Relaxed surfaces of Pd2Te3 (R-3c)

Miller indices refer to the conventional cell with roughly a = 6.9 Å, c = 18.0 Å. A slab's termination, or an adsorbate's site, needn't be the most stable one. Unless it was free, the lattice is the bulk crystal's, which may come from another functional.

A (01-12) slab (8 Pd and 12 Te atoms), relaxed in RPBE with the first 8 atoms held:
20
Lattice="7.0948 0 0 0 7.2394 0 0 0 22.4183" pbc="T T F"
Pd 3.547 1.677 9.68
Pd 0 5.297 9.68
Te 6.019 2.78 10.212
Te 4.623 6.4 10.212
Te 2.472 1.412 12.206
Te 1.076 5.032 12.206
Pd 0 2.515 12.739
Pd 3.547 6.135 12.739
Te 4.561 1.305 7.112
Te 6.081 4.925 7.112
Pd 6.996 2.369 7.746
Pd 3.646 5.989 7.746
Te 1.414 0.161 8.559
Te 2.133 3.781 8.559
Te 5.681 0.412 13.859
Te 4.962 4.031 13.859
Pd 3.449 1.823 14.673
Pd 0.099 5.443 14.673
Te 1.014 2.887 15.307
Te 2.534 6.507 15.307

A (01-12) slab with H added as an adsorbate (1 H, 8 Pd and 12 Te atoms), relaxed in RPBE with the first 10 atoms held:
21
Lattice="7.0948 0 0 0 7.2394 0 0 0 22.4183" pbc="T T F"
Te 4.561 1.305 5.862
Te 6.081 4.925 5.862
Pd 6.996 2.369 6.496
Pd 3.646 5.989 6.496
Te 1.414 0.161 7.309
Te 2.133 3.781 7.309
Pd 3.547 1.677 8.43
Pd 0 5.297 8.43
Te 6.019 2.78 8.962
Te 4.623 6.4 8.962
Te 2.408 1.284 10.792
Te 1.239 4.851 10.753
Pd 0.026 2.437 11.441
Pd 3.571 6.101 11.534
Te 5.809 0.217 12.522
Te 4.957 3.858 12.478
Pd 3.533 1.595 13.24
Pd 0.185 5.155 13.235
Te 1.109 2.705 13.986
Te 2.335 6.528 14.272
H 3.503 5.382 14.714

A (01-12) slab with H added as an adsorbate (1 H, 8 Pd and 12 Te atoms), relaxed in RPBE with the first 10 atoms held:
21
Lattice="7.0948 0 0 0 7.2394 0 0 0 22.4183" pbc="T T F"
Te 4.561 1.305 5.862
Te 6.081 4.925 5.862
Pd 6.996 2.369 6.496
Pd 3.646 5.989 6.496
Te 1.414 0.161 7.309
Te 2.133 3.781 7.309
Pd 3.547 1.677 8.43
Pd 0 5.297 8.43
Te 6.019 2.78 8.962
Te 4.623 6.4 8.962
Te 2.427 1.266 10.838
Te 1.216 4.855 10.768
Pd 0.023 2.447 11.45
Pd 3.605 6.041 11.475
Te 5.783 0.268 12.483
Te 5.02 3.929 12.539
Pd 3.529 1.671 13.34
Pd 0.19 5.304 13.256
Te 1.096 2.802 13.991
Te 2.562 6.355 14.013
H 3.97 1.781 14.848

A (01-12) slab with H added as an adsorbate (1 H, 8 Pd and 12 Te atoms), relaxed in RPBE with the first 10 atoms held:
21
Lattice="7.0948 0 0 0 7.2394 0 0 0 22.4183" pbc="T T F"
Te 4.561 1.305 5.862
Te 6.081 4.925 5.862
Pd 6.996 2.369 6.496
Pd 3.646 5.989 6.496
Te 1.414 0.161 7.309
Te 2.133 3.781 7.309
Pd 3.547 1.677 8.43
Pd 0 5.297 8.43
Te 6.019 2.78 8.962
Te 4.623 6.4 8.962
Te 2.429 1.261 10.825
Te 1.191 4.873 10.767
Pd 0.047 2.429 11.435
Pd 3.59 6.077 11.501
Te 5.013 3.924 12.405
Te 5.738 0.326 12.57
Pd 0.101 5.284 13.237
Pd 3.475 1.813 13.292
Te 1.04 2.843 14.023
Te 2.523 5.982 14.126
H 2.619 0.587 14.274

A (01-12) slab (8 Pd and 12 Te atoms), relaxed in RPBE with the first 10 atoms held:
20
Lattice="7.0948 0 0 0 7.2394 0 0 0 22.4183" pbc="T T F"
Te 4.561 1.305 5.862
Te 6.081 4.925 5.862
Pd 6.996 2.369 6.496
Pd 3.646 5.989 6.496
Te 1.414 0.161 7.309
Te 2.133 3.781 7.309
Pd 3.547 1.677 8.43
Pd 0 5.297 8.43
Te 6.019 2.78 8.962
Te 4.623 6.4 8.962
Te 2.362 1.247 10.784
Te 1.186 4.862 10.78
Pd 7.071 2.453 11.472
Pd 3.571 6.066 11.46
Te 5.715 0.31 12.55
Te 4.926 3.931 12.562
Pd 3.419 1.674 13.259
Pd 0.13 5.301 13.251
Te 1.052 2.788 14.008
Te 2.508 6.39 13.992

A (01-12) slab with O2H added as an adsorbate (1 H, 2 O, 8 Pd and 12 Te atoms), relaxed in RPBE with the first 10 atoms held:
23
Lattice="7.0948 0 0 0 7.2394 0 0 0 22.4183" pbc="T T F"
Te 4.561 1.305 5.862
Te 6.081 4.925 5.862
Pd 6.996 2.369 6.496
Pd 3.646 5.989 6.496
Te 1.414 0.161 7.309
Te 2.133 3.781 7.309
Pd 3.547 1.677 8.43
Pd 0 5.297 8.43
Te 6.019 2.78 8.962
Te 4.623 6.4 8.962
Te 2.342 1.218 10.757
Te 1.09 4.898 10.91
Pd 7.061 2.406 11.439
Pd 3.526 6.049 11.43
Te 5.647 0.302 12.501
Te 4.881 3.877 12.46
Pd 3.392 1.668 13.229
Pd 0.033 5.289 13.384
Te 1.016 2.688 13.976
Te 2.51 6.403 13.963
O 6.362 5.298 15.339
O 0.101 5.939 16.306
H 6.838 6.851 16.315

A (01-12) slab with O2H added as an adsorbate (1 H, 2 O, 8 Pd and 12 Te atoms), relaxed in RPBE with the first 10 atoms held:
23
Lattice="7.0948 0 0 0 7.2394 0 0 0 22.4183" pbc="T T F"
Te 4.561 1.305 5.862
Te 6.081 4.925 5.862
Pd 6.996 2.369 6.496
Pd 3.646 5.989 6.496
Te 1.414 0.161 7.309
Te 2.133 3.781 7.309
Pd 3.547 1.677 8.43
Pd 0 5.297 8.43
Te 6.019 2.78 8.962
Te 4.623 6.4 8.962
Te 2.382 1.274 10.828
Te 1.225 4.849 10.802
Pd 7.077 2.423 11.424
Pd 3.623 6.09 11.49
Te 5.786 0.317 12.616
Te 5.006 3.886 12.556
Pd 3.467 1.684 13.287
Pd 0.233 5.215 13.296
Te 2.556 6.402 14.021
Te 1.238 2.868 14.344
O 1.922 3.288 16.291
O 3.37 3.318 16.425
H 3.537 4.283 16.42
